Relaxed structures from a DFT study of these cases:
- tricarbonyl(trimethylenemethane)ruthenium adsorbed on a full inhibitor layer of (dimethylamino)trimethylsilane (bound by SiMe3(NMe2) + H* → SiC3H9* + C2H7N; 2.7 per nm²) on amorphous WO3 with 4.1 OH per nm² (a model of tungsten's native oxide)
- the reaction O-H* + Ru(tmm)(CO)3 → O-Ru(CO)3(tmm·H)* (Ru(tmm)(CO)3 = tricarbonyl(trimethylenemethane)ruthenium) at a full inhibitor layer of (dimethylamino)trimethylsilane (bound by SiMe3(NMe2) + H* → SiC3H9* + C2H7N; 2.7 per nm²) on amorphous WO3 with 4.1 OH per nm² (a model of tungsten's native oxide)
- tricarbonyl(trimethylenemethane)ruthenium adsorbed on a full inhibitor layer of (dimethylamino)trimethylsilane (bound by SiMe3(NMe2) + H* → SiC3H9* + C2H7N; 2.7 per nm²), less one molecule per cell, on amorphous WO3 with 4.1 OH per nm² (a model of tungsten's native oxide)
- the reaction Ru(tmm)(CO)3 → Ru(tmm)(CO)2* + CO (Ru(tmm)(CO)3 = tricarbonyl(trimethylenemethane)ruthenium) at a full inhibitor layer of (dimethylamino)trimethylsilane (bound by SiMe3(NMe2) + H* → SiC3H9* + C2H7N; 2.7 per nm²), less one molecule per cell, on amorphous WO3 with 4.1 OH per nm² (a model of tungsten's native oxide)
- the reaction O-H* + Ru(tmm)(CO)3 → O-Ru(CO)3(tmm·H)* (Ru(tmm)(CO)3 = tricarbonyl(trimethylenemethane)ruthenium) at a full inhibitor layer of (dimethylamino)trimethylsilane (bound by SiMe3(NMe2) + H* → SiC3H9* + C2H7N; 2.7 per nm²), less one molecule per cell, on amorphous WO3 with 4.1 OH per nm² (a model of tungsten's native oxide)

They can include metastable forms and reference structures, such as a clean host or a free molecule. Learned potentials proposed many of the starting structures, and made any amorphous part.

A slab (C19H44O78RuSi4W24), relaxed in r2SCAN+rVV10 with the first 41 atoms held:
170
Lattice="13 0 0 -6.5 11.2583 0 0 0 32.5" pbc="T T F"
O 9.265 6.312 6
O 4.03 7.802 6.834
O 5.083 1.396 6.901
O 6.802 7.093 6.996
W 8.525 6.497 7.505
O 9.619 2.319 7.848
W 5.19 7.299 7.954
O -4.59 11.031 8.09
O 8.461 4.839 8.161
O -3.351 7.589 8.39
W 5.209 1.922 8.495
O -0.436 8.037 8.541
O 4.078 3.421 8.591
O 6.772 2.964 8.651
O 0 2.267 8.779
O 4.562 5.848 8.786
O 1.914 5.646 9.039
W 8.707 3.062 9.056
O 5.324 8.605 9.173
O 6.236 0.538 9.312
O -2.498 9.727 9.434
O 3.776 1.086 9.534
O 7.17 6.813 9.628
W -1.751 8.041 9.59
W 3.143 4.679 9.686
W -3.952 10.958 9.659
O -5.116 9.355 10.006
O -2.032 6.262 10.066
O 8.383 1.628 10.191
O 9.856 3.882 10.182
O 2.038 3.284 10.321
W 0.402 2.379 10.408
O 1.269 0.734 10.642
W 6.707 8.163 10.662
O -0.513 4.042 10.75
W 7.045 0.512 11.014
O 11.819 1.503 11.228
O 2.555 7.682 11.188
O 1.342 10.29 11.179
O 3.686 5.254 11.291
O -0.996 8.367 11.286
O 5.71 9.841 11.388
W -1.947 4.921 11.461
O 5.273 7.296 11.623
O 5.38 0.148 11.754
O -3.503 10.386 11.791
O 9.204 5.71 11.977
W 11.587 0.001 12.219
O 7.729 7.907 12.206
W 3.578 7.052 12.376
O 7.236 1.675 12.493
O -1.019 6.092 12.451
O 3.237 1.672 12.616
O 3.428 11.028 12.66
O 10.605 3.745 12.8
W 3.895 0.142 12.946
O 0.594 2.821 12.877
W -0.775 8.135 13.19
W 8.729 6.773 13.33
O -2.735 7.694 13.293
O 0.996 8.761 13.279
O 2.296 6.033 13.417
O 3.601 8.479 13.556
O -1.398 9.667 13.739
O 12.481 0.114 13.757
O 7.172 5.93 13.994
O 4.558 5.864 14.052
O 5.315 0.946 14.22
W 6.804 1.934 14.322
O 6.089 3.525 14.269
O 7.943 0.04 14.421
O 8.641 2.846 14.382
W 2.266 9.726 14.353
O 9.631 5.472 14.55
O -3.672 10.899 14.549
W 0.732 3.204 14.57
O 2.635 3.404 14.644
W 10.131 3.746 14.772
O -0.981 3.937 14.843
O -0.522 7.207 14.782
H -0.065 6.345 14.934
O -4.647 8.093 14.915
W 2.941 5.251 15.038
O 10.814 1.768 15.153
O 3.99 10.423 15.342
O 1.05 4.973 15.39
W 5.982 5.503 15.394
O 0.417 1.733 15.553
W -4.571 9.728 15.61
W 11.767 0.374 15.667
O 1.783 9.047 15.829
O 6.751 10.309 15.945
O 4.387 4.637 16.095
O 7.006 1.861 16.209
O 2.736 6.62 16.24
O 5.983 6.977 16.247
H -0.452 10.127 16.42
H 7.189 3.587 16.532
O 9.95 3.858 16.605
O 7.097 4.565 16.567
H -1.822 11.221 16.627
H -2.432 6.908 16.727
O -3.793 9.621 17.123
C -0.929 10.823 17.113
H 8.918 6.697 17.33
H 0.034 7.228 17.376
O 11.754 0.558 17.494
H -0.269 4.841 17.493
Si 6.689 0.958 17.586
C -3.026 6.552 17.572
H 3.624 9.107 17.65
H 2.253 10.888 17.579
Si 2.457 6.965 17.869
H 1.966 0.76 17.971
Si -2.688 4.775 17.966
H -1.261 10.257 17.986
C 8.331 0.387 18.243
H 1.167 2.32 18.207
C 0.719 7.562 18.157
H 4.726 7.858 18.21
H 0.693 8.651 18.16
H 9.041 1.215 18.299
H 4.915 2.522 18.271
H -0.739 3.34 18.291
C -0.892 4.421 18.285
C 3.715 8.248 18.317
H 2.066 4.576 18.376
H -2.788 7.188 18.43
H 6.765 9.313 18.354
C 1.3 1.323 18.627
H 3.766 4.977 18.601
C 5.82 2.131 18.746
C 2.749 5.344 18.752
Si 12.699 0.414 18.903
H 6.446 2.981 19.025
H 8.182 4.412 19.118
H 0.35 7.201 19.12
H -0.548 4.82 19.242
H 1.738 11.202 19.239
C 9.223 4.177 19.345
H 3.568 8.594 19.342
C 6.551 9.885 19.256
H 9.306 3.102 19.514
H 1.808 1.43 19.59
H 5.524 6.175 19.558
H 5.524 1.619 19.665
H 2.562 5.447 19.823
H 5.725 9.402 19.777
H -5.565 9.835 19.898
H 7.062 7.065 20.024
H 11.529 2.222 20.166
H 10.699 0.667 20.313
C 11.679 1.148 20.271
H 9.479 4.681 20.28
C 6.276 6.375 20.31
H 4.655 4.374 20.988
H 12.178 0.967 21.227
C 6.554 5.374 21.29
O 2.551 7.464 21.611
C 5.422 4.61 21.714
C 3.633 7.205 21.888
H 8.252 6.455 22.095
C 7.442 5.777 22.335
Ru 5.429 6.761 22.364
H 5.543 3.909 22.531
C 6.046 8.558 22.572
O 6.44 9.627 22.686
H 7.612 5.105 23.166
C 5.061 6.436 24.211
O 4.862 6.206 25.314

A slab (C19H44O78RuSi4W24), relaxed in r2SCAN+rVV10 with the first 41 atoms held:
170
Lattice="13 0 0 -6.5 11.2583 0 0 0 32.5" pbc="T T F"
O 9.265 6.312 6
O 4.03 7.802 6.834
O 5.083 1.396 6.901
O 6.802 7.093 6.996
W 8.525 6.497 7.505
O 9.619 2.319 7.848
W 5.19 7.299 7.954
O -4.59 11.031 8.09
O 8.461 4.839 8.161
O -3.351 7.589 8.39
W 5.209 1.922 8.495
O -0.436 8.037 8.541
O 4.078 3.421 8.591
O 6.772 2.964 8.651
O 0 2.267 8.779
O 4.562 5.848 8.786
O 1.914 5.646 9.039
W 8.707 3.062 9.056
O 5.324 8.605 9.173
O 6.236 0.538 9.312
O -2.498 9.727 9.434
O 3.776 1.086 9.534
O 7.17 6.813 9.628
W -1.751 8.041 9.59
W 3.143 4.679 9.686
W -3.952 10.958 9.659
O -5.116 9.355 10.006
O -2.032 6.262 10.066
O 8.383 1.628 10.191
O 9.856 3.882 10.182
O 2.038 3.284 10.321
W 0.402 2.379 10.408
O 1.269 0.734 10.642
W 6.707 8.163 10.662
O -0.513 4.042 10.75
W 7.045 0.512 11.014
O 11.819 1.503 11.228
O 2.555 7.682 11.188
O 1.342 10.29 11.179
O 3.686 5.254 11.291
O -0.996 8.367 11.286
O 5.711 9.842 11.39
W -1.947 4.921 11.461
O 5.274 7.297 11.624
O 5.38 0.15 11.755
O -3.501 10.386 11.791
O 9.207 5.711 11.977
W 11.588 0.002 12.221
O 7.732 7.91 12.205
W 3.578 7.052 12.376
O 7.24 1.676 12.492
O -1.017 6.092 12.45
O 3.233 1.669 12.62
O 3.43 11.027 12.663
O 10.606 3.745 12.802
W 3.895 0.139 12.948
O 0.594 2.82 12.879
W -0.775 8.135 13.189
W 8.729 6.774 13.329
O -2.732 7.694 13.293
O 0.997 8.764 13.279
O 2.292 6.039 13.419
O 3.603 8.48 13.556
O -1.396 9.667 13.739
O 12.482 0.116 13.759
O 4.554 5.854 14.039
O 7.171 5.929 13.979
O 5.316 0.946 14.22
W 6.804 1.936 14.319
O 6.089 3.526 14.259
O 7.945 0.042 14.422
O 8.644 2.845 14.387
W 2.267 9.727 14.35
O -3.671 10.892 14.55
W 0.733 3.205 14.571
O 2.635 3.407 14.642
O 9.63 5.471 14.551
W 10.133 3.747 14.772
O -0.978 3.939 14.844
O -0.518 7.206 14.78
H -0.061 6.344 14.932
O -4.643 8.086 14.92
W 2.941 5.254 15.038
O 10.82 1.768 15.161
O 3.995 10.424 15.344
O 1.052 4.975 15.395
W 5.979 5.511 15.382
O 0.422 1.734 15.556
W -4.568 9.722 15.614
W 11.771 0.372 15.67
O 1.788 9.049 15.828
O 6.755 10.307 15.946
O 4.389 4.641 16.093
O 7.001 1.869 16.209
O 2.745 6.626 16.24
O 5.965 6.998 16.208
H -0.44 10.124 16.417
H 7.193 3.602 16.518
O 9.959 3.858 16.608
O 7.101 4.58 16.553
H -1.811 11.216 16.623
H -2.388 6.902 16.727
O -3.788 9.621 17.126
C -0.918 10.819 17.11
H 8.949 6.691 17.297
H 0.051 7.262 17.318
O 11.764 0.55 17.5
H -0.24 4.861 17.508
Si 6.696 0.958 17.579
C -3 6.552 17.562
H 3.679 9.126 17.608
H 2.289 10.931 17.562
H 1.972 0.748 17.948
Si 2.464 7 17.86
Si -2.665 4.778 17.963
H -1.249 10.253 17.983
C 0.712 7.571 18.129
C 8.344 0.405 18.238
H 1.19 2.311 18.224
H -0.72 3.331 18.241
H 0.677 8.66 18.17
H 9.034 1.248 18.32
H 4.878 2.456 18.315
C -0.87 4.412 18.278
H 4.712 7.874 18.287
C 3.707 8.294 18.313
H -2.785 7.193 18.421
H 6.695 9.274 18.395
H 2.154 4.605 18.462
C 1.319 1.305 18.623
H 3.835 5.106 18.688
C 5.823 2.12 18.751
C 2.796 5.423 18.802
Si 12.713 0.407 18.906
H 6.423 3.008 18.966
H 8.204 4.282 19.044
O 6.709 6.406 19.053
H 0.316 7.174 19.067
H 1.751 11.196 19.222
C 9.247 4.172 19.343
H -0.531 4.77 19.253
H 3.505 8.684 19.314
C 6.548 9.879 19.29
H 1.841 1.387 19.582
H 9.43 3.125 19.594
H 5.604 1.619 19.698
H 2.599 5.577 19.867
H 5.739 9.435 19.87
H -5.531 9.82 19.879
C 6.39 6.309 20.146
H 11.565 2.243 20.151
H 9.399 4.768 20.247
H 10.722 0.696 20.327
C 11.706 1.168 20.27
H 4.732 3.762 20.8
H 12.209 1 21.227
H 7.128 3.59 21.382
C 4.576 4.286 21.735
H 3.545 4.458 22.021
Ru 5.89 6.091 21.981
C 4.499 7.398 21.986
O 3.641 8.157 21.993
C 6.915 4.12 22.303
C 7.265 7.218 22.681
C 5.563 4.189 22.763
H 7.717 4.155 23.031
O 8.098 7.875 23.111
C 5.35 5.045 23.89
H 4.335 5.228 24.218
H 6.116 5.1 24.654

A slab (C12H38O75Si4W24), relaxed in r2SCAN+rVV10 with the first 41 atoms held:
153
Lattice="13 0 0 -6.5 11.2583 0 0 0 30" pbc="T T F"
O 9.265 6.312 6
O 4.03 7.802 6.834
O 5.083 1.396 6.901
O 6.802 7.093 6.995
W 8.525 6.497 7.505
O 9.619 2.319 7.848
W 5.19 7.299 7.954
O -4.59 11.031 8.09
O 8.461 4.839 8.161
O -3.351 7.589 8.39
W 5.209 1.922 8.495
O -0.436 8.037 8.541
O 4.078 3.421 8.591
O 6.772 2.964 8.651
O 0 2.267 8.779
O 4.562 5.848 8.786
O 1.914 5.646 9.039
W 8.707 3.062 9.056
O 5.324 8.605 9.173
O 6.236 0.538 9.312
O -2.498 9.727 9.434
O 3.776 1.086 9.534
O 7.17 6.813 9.628
W -1.751 8.041 9.59
W 3.143 4.679 9.686
W -3.952 10.958 9.659
O -5.116 9.355 10.006
O -2.032 6.262 10.066
O 8.383 1.628 10.191
O 9.856 3.882 10.182
O 2.038 3.284 10.321
W 0.402 2.379 10.408
O 1.269 0.734 10.642
W 6.707 8.163 10.662
O -0.513 4.042 10.75
W 7.045 0.512 11.014
O 11.819 1.503 11.228
O 2.555 7.682 11.188
O 1.342 10.29 11.179
O 3.686 5.254 11.291
O -0.996 8.367 11.286
O 5.709 9.841 11.389
W -1.947 4.921 11.461
O 5.273 7.295 11.623
O 5.379 0.15 11.753
O -3.502 10.387 11.791
O 9.204 5.712 11.977
W 11.588 0.001 12.22
O 7.729 7.909 12.206
W 3.578 7.051 12.375
O 7.24 1.673 12.493
O -1.018 6.093 12.45
O 3.234 1.672 12.616
O 3.429 11.028 12.663
O 10.605 3.747 12.801
W 3.894 0.142 12.945
O 0.592 2.826 12.879
W -0.775 8.135 13.19
W 8.728 6.775 13.33
O -2.734 7.695 13.295
O 0.998 8.759 13.281
O 2.297 6.038 13.423
O 3.606 8.48 13.554
O -1.396 9.668 13.737
O 12.483 0.116 13.757
O 7.171 5.932 13.992
O 4.558 5.862 14.052
O 5.315 0.946 14.219
W 6.805 1.933 14.322
O 6.092 3.524 14.266
O 7.943 0.035 14.423
O 8.642 2.846 14.381
W 2.27 9.723 14.351
O 9.629 5.472 14.549
O -3.672 10.899 14.549
W 0.73 3.21 14.572
O 2.634 3.407 14.644
W 10.13 3.747 14.772
O -0.981 3.942 14.846
O -0.521 7.207 14.781
H -0.062 6.345 14.935
O -4.649 8.097 14.915
W 2.944 5.25 15.041
O 10.815 1.771 15.152
O 3.995 10.426 15.342
O 1.051 4.976 15.395
W 5.983 5.503 15.394
O 0.417 1.737 15.554
W -4.572 9.731 15.612
W 11.768 0.377 15.667
O 1.801 9.041 15.83
O 6.752 10.316 15.951
O 4.392 4.631 16.093
O 7.009 1.857 16.208
O 5.977 6.979 16.243
O 2.747 6.611 16.257
H -0.435 10.112 16.388
H 7.193 3.589 16.531
O 9.944 3.862 16.606
O 7.102 4.566 16.563
H -1.808 11.198 16.616
H -2.388 6.911 16.694
O -3.792 9.626 17.124
C -0.91 10.799 17.091
H 8.948 6.73 17.266
H 0.045 7.251 17.332
O 11.747 0.563 17.495
H -0.278 4.86 17.516
C -3.004 6.574 17.531
Si 6.703 0.934 17.574
H 2.282 10.878 17.553
H 3.738 9.035 17.714
Si 2.45 6.94 17.884
H 1.955 0.755 17.982
Si -2.7 4.798 17.955
H -1.235 10.222 17.96
C 0.714 7.561 18.136
C 8.351 0.367 18.222
H 1.161 2.321 18.184
H 0.704 8.651 18.153
H 9.054 1.201 18.291
H 4.928 2.484 18.282
H -0.761 3.344 18.272
C -0.911 4.424 18.293
H 2.054 4.546 18.422
H -2.777 7.216 18.386
H 4.714 7.738 18.4
C 3.72 8.186 18.399
H 6.729 9.318 18.401
C 1.289 1.334 18.625
H 3.749 4.979 18.674
C 5.835 2.089 18.75
C 2.721 5.33 18.788
Si 12.685 0.433 18.907
H 6.46 2.937 19.035
H 8.151 4.517 19.098
H 0.308 7.193 19.082
H 1.759 11.171 19.213
C 9.182 4.244 19.332
H -0.573 4.798 19.262
C 6.528 9.91 19.295
H 3.498 8.559 19.403
H 9.224 3.167 19.502
H 1.797 1.459 19.587
H 5.542 1.566 19.664
H 5.704 9.443 19.832
H 2.519 5.459 19.855
H -5.579 9.861 19.924
H 11.482 2.259 20.116
H 10.688 0.693 20.321
C 11.657 1.193 20.258
H 9.457 4.74 20.268
H 12.162 1.061 21.218

A slab (C19H44O78RuSi4W24), relaxed in r2SCAN+rVV10 with the first 41 atoms held:
170
Lattice="13 0 0 -6.5 11.2583 0 0 0 32.5" pbc="T T F"
O 9.265 6.312 6
O 4.03 7.802 6.834
O 5.083 1.396 6.901
O 6.802 7.093 6.996
W 8.525 6.497 7.505
O 9.619 2.319 7.848
W 5.19 7.299 7.954
O -4.59 11.031 8.09
O 8.461 4.839 8.161
O -3.351 7.589 8.39
W 5.209 1.922 8.495
O -0.436 8.037 8.541
O 4.078 3.421 8.591
O 6.772 2.964 8.651
O 0 2.267 8.779
O 4.562 5.848 8.786
O 1.914 5.646 9.039
W 8.707 3.062 9.056
O 5.324 8.605 9.173
O 6.236 0.538 9.312
O -2.498 9.727 9.434
O 3.776 1.086 9.534
O 7.17 6.813 9.628
W -1.751 8.041 9.59
W 3.143 4.679 9.686
W -3.952 10.958 9.659
O -5.116 9.355 10.006
O -2.032 6.262 10.066
O 8.383 1.628 10.191
O 9.856 3.882 10.182
O 2.038 3.284 10.321
W 0.402 2.379 10.408
O 1.269 0.734 10.642
W 6.707 8.163 10.662
O -0.513 4.042 10.75
W 7.045 0.512 11.014
O 11.819 1.503 11.228
O 2.555 7.682 11.188
O 1.342 10.29 11.179
O 3.686 5.254 11.291
O -0.996 8.367 11.286
O 5.71 9.834 11.375
W -1.964 4.905 11.458
O 5.293 7.269 11.586
O 5.361 0.136 11.714
O -3.521 10.375 11.775
O 9.182 5.688 12.007
O 7.713 7.87 12.235
W 5.113 11.255 12.216
W 3.601 7.046 12.349
O -1.04 6.075 12.45
O 7.19 1.643 12.553
O 3.221 1.68 12.566
O 3.454 11.024 12.665
O 0.637 2.751 12.802
O 10.561 3.709 12.787
W 3.889 0.156 12.905
W -0.775 8.118 13.171
O 2.252 6.078 13.323
O -2.739 7.648 13.333
O 1.003 8.76 13.256
W 8.713 6.746 13.367
O 3.664 8.482 13.514
O 12.532 0.094 13.739
O -1.414 9.647 13.684
O 4.51 5.806 13.97
O 5.262 0.943 14.187
O 7.218 5.895 14.166
W 2.313 9.705 14.275
O 7.981 0.011 14.398
W 6.792 1.853 14.459
O 8.628 2.771 14.514
W 0.751 3.157 14.489
O -3.675 10.896 14.517
O 9.65 5.406 14.561
O 2.649 3.411 14.662
O 6.147 3.464 14.658
O -0.466 7.185 14.746
W 10.137 3.684 14.767
O -0.976 3.825 14.766
H -0.004 6.302 14.839
W 2.882 5.289 14.938
O -4.61 8.082 14.97
O 10.838 1.715 15.141
O 0.966 4.983 15.107
O 4.073 10.391 15.297
O 0.457 1.709 15.533
W 5.897 5.75 15.526
W -4.522 9.735 15.62
W 11.821 0.348 15.66
O 5.637 7.405 15.831
O 1.903 9.018 15.769
H -0.281 9.469 15.854
O 6.808 10.308 15.981
O 4.268 4.873 16.12
O 2.486 6.624 16.143
H -1.534 10.687 16.053
O 6.87 1.417 16.299
H -1.95 6.768 16.329
O 10.114 3.821 16.637
C -0.76 10.118 16.572
H 5.39 3.094 16.869
H -3.569 6.659 16.984
H 2.756 10.972 17.047
H 0.25 5.073 17.071
O 6.602 5.294 17.124
O -3.716 9.669 17.126
C -2.514 6.537 17.234
H 0.031 7.586 17.331
H 3.771 9.083 17.307
H -1.257 9.506 17.321
Si 6.82 0.122 17.379
O 11.753 0.543 17.496
H -0.108 3.408 17.532
Si 2.401 7.077 17.748
C 4.942 2.898 17.829
C -0.303 4.456 17.77
Si -2.121 4.804 17.759
H 4.698 1.837 17.867
H 7.748 3.045 17.92
H 4.008 3.439 17.924
C 2.096 11.204 17.872
H -2.252 7.276 17.99
H 4.714 7.765 17.96
C 3.764 8.292 18.051
C 0.699 7.674 18.185
H 8.903 0.913 18.28
H 1.433 1.613 18.409
H 2.189 4.689 18.459
H 0.72 8.724 18.47
H 6.183 9.113 18.464
H 3.823 5.31 18.661
H 2.238 10.456 18.651
H 0.069 4.642 18.779
C 2.771 5.558 18.766
H -5.25 9.863 18.776
C 7.289 3.201 18.889
Si 12.445 0.267 19.009
C 5.852 3.177 18.969
H 0.282 7.102 19.017
H 3.7 8.73 19.048
C 5.983 0.203 19.078
H 4.894 0.262 19.063
C 6.706 9.836 19.088
C 8.099 6.59 19.19
C 0.799 1.515 19.295
Ru 6.697 5.273 19.297
C 10.403 4.342 19.504
O -4.182 7.431 19.459
H -0.28 10.46 19.459
H 0.436 2.504 19.569
H 7.842 2.801 19.734
H 9.345 4.237 19.701
H 6.377 0.91 19.804
H 10.9 3.404 19.763
H 2.561 5.754 19.822
C 5.5 6.638 20.002
H 1.428 1.144 20.11
H 10.483 1.324 20.136
H 6.672 9.486 20.124
C 5.273 3.596 20.165
H 4.204 3.766 20.199
H -2.196 5.111 20.172
C 11.097 0.434 20.282
H 3.934 10.826 20.273
O 4.867 7.24 20.738
C 7.297 5.077 21.036
H 5.749 3.403 21.118
H 11.552 0.498 21.275
O 7.721 4.975 22.094

A slab (C19H44O78RuSi4W24), relaxed in r2SCAN+rVV10 with the first 41 atoms held:
170
Lattice="13 0 0 -6.5 11.2583 0 0 0 32.5" pbc="T T F"
O 9.265 6.312 6
O 4.03 7.802 6.834
O 5.083 1.396 6.901
O 6.802 7.093 6.996
W 8.525 6.497 7.505
O 9.619 2.319 7.848
W 5.19 7.299 7.954
O -4.59 11.031 8.09
O 8.461 4.839 8.161
O -3.351 7.589 8.39
W 5.209 1.922 8.495
O -0.436 8.037 8.541
O 4.078 3.421 8.591
O 6.772 2.964 8.651
O 0 2.267 8.779
O 4.562 5.848 8.786
O 1.914 5.646 9.039
W 8.707 3.062 9.056
O 5.324 8.605 9.173
O 6.236 0.538 9.312
O -2.498 9.727 9.434
O 3.776 1.086 9.534
O 7.17 6.813 9.628
W -1.751 8.041 9.59
W 3.143 4.679 9.686
W -3.952 10.958 9.659
O -5.116 9.355 10.006
O -2.032 6.262 10.066
O 8.383 1.628 10.191
O 9.856 3.882 10.182
O 2.038 3.284 10.321
W 0.402 2.379 10.408
O 1.269 0.734 10.642
W 6.707 8.163 10.662
O -0.513 4.042 10.75
W 7.045 0.512 11.014
O 11.819 1.503 11.228
O 2.555 7.682 11.188
O 1.342 10.29 11.179
O 3.686 5.254 11.291
O -0.996 8.367 11.286
O 5.712 9.839 11.391
W -1.948 4.92 11.464
O 5.273 7.293 11.621
O 5.378 0.153 11.751
O -3.503 10.387 11.792
O 9.203 5.709 11.987
W 11.586 0.002 12.217
O 7.727 7.91 12.211
W 3.578 7.05 12.374
O 7.238 1.677 12.488
O -1.018 6.094 12.45
O 3.229 1.671 12.62
O 3.428 11.028 12.658
O 10.612 3.749 12.807
W 3.896 0.143 12.945
O 0.585 2.827 12.888
W -0.774 8.135 13.189
W 8.728 6.779 13.335
O -2.735 7.698 13.29
O 0.999 8.754 13.278
O 2.298 6.035 13.424
O 3.607 8.48 13.549
O -1.393 9.67 13.734
O 12.48 0.133 13.752
O 7.17 5.945 14.007
O 4.556 5.869 14.061
O 5.316 0.955 14.214
W 6.805 1.942 14.317
O 6.093 3.533 14.266
W 2.27 9.722 14.348
O 7.942 0.034 14.417
O 8.646 2.846 14.367
W 0.725 3.208 14.58
O 9.631 5.474 14.557
O -3.66 10.896 14.553
O 2.629 3.406 14.65
W 10.125 3.749 14.782
O -0.526 7.208 14.781
O -0.989 3.937 14.862
H -0.066 6.347 14.936
O -4.62 8.087 14.941
W 2.941 5.249 15.043
O 10.811 1.768 15.177
O 4 10.418 15.326
O 1.044 4.974 15.394
W 5.978 5.514 15.405
O 0.419 1.738 15.572
W -4.554 9.729 15.622
W 11.768 0.37 15.664
O 1.804 9.04 15.827
O 6.765 10.314 15.922
O 4.387 4.633 16.098
O 7.022 1.862 16.198
O 2.725 6.6 16.268
O 5.961 6.986 16.259
H -0.472 10.145 16.294
H 7.187 3.593 16.536
O 9.918 3.845 16.613
O 7.093 4.57 16.571
H -1.833 11.224 16.599
H -2.377 6.851 16.746
C -0.926 10.804 17.036
O -3.788 9.656 17.144
H 8.97 6.699 17.351
H -0.117 6.893 17.368
O 11.75 0.507 17.495
Si 6.702 0.915 17.547
H 2.273 10.847 17.511
H -0.306 4.553 17.582
C -2.979 6.521 17.595
H 1.547 1.224 17.821
H 0.467 8.477 17.849
Si 2.307 6.844 17.884
H 3.564 8.959 17.909
H -1.228 10.198 17.893
Si -2.732 4.73 17.999
C 0.55 7.411 18.055
H 6.127 9.06 18.063
C 8.333 0.312 18.2
H 9.042 1.133 18.326
H 4.92 2.44 18.3
H 1.969 4.4 18.286
C -0.977 4.249 18.388
H -2.723 7.155 18.449
H -0.919 3.161 18.479
C 3.52 8.073 18.544
H 4.514 7.626 18.57
C 5.845 2.055 18.74
H 3.613 4.903 18.703
C 2.563 5.2 18.735
Si 12.598 0.128 18.922
C 1.189 1.118 18.852
H 6.463 2.909 19.023
H 7.555 9.407 19.032
C 6.477 9.568 18.961
H 8.088 4.507 19.103
H 0.199 7.226 19.075
H 1.702 11.074 19.166
H 2.056 0.535 19.279
H 1.116 2.124 19.262
C 9.106 4.196 19.345
H -0.617 4.695 19.318
H 9.111 3.116 19.504
H 3.254 8.386 19.557
H 5.58 1.513 19.65
H 2.261 5.288 19.783
H 6.003 9.093 19.821
H 10.506 0.13 20.189
H 11.237 1.74 20.232
C 11.452 0.67 20.277
H 9.385 4.673 20.289
H 3.089 3.298 20.575
O -1.709 10.154 20.566
C -2.648 10.792 20.751
Ru 2.373 0.607 21.229
H 11.878 0.45 21.257
C 3.429 2.603 21.334
H 4.5 2.529 21.467
H 0.752 2.953 21.471
C -5.19 10.419 21.798
C 1.176 2.256 22.188
O 7.218 9.566 22.295
C 2.58 2.28 22.428
H 0.516 1.927 22.979
C 3.046 1.144 23.192
H 4.112 1.027 23.342
H 2.421 0.767 23.993
O -0.445 5.681 27.074
C 0.083 6.067 27.991
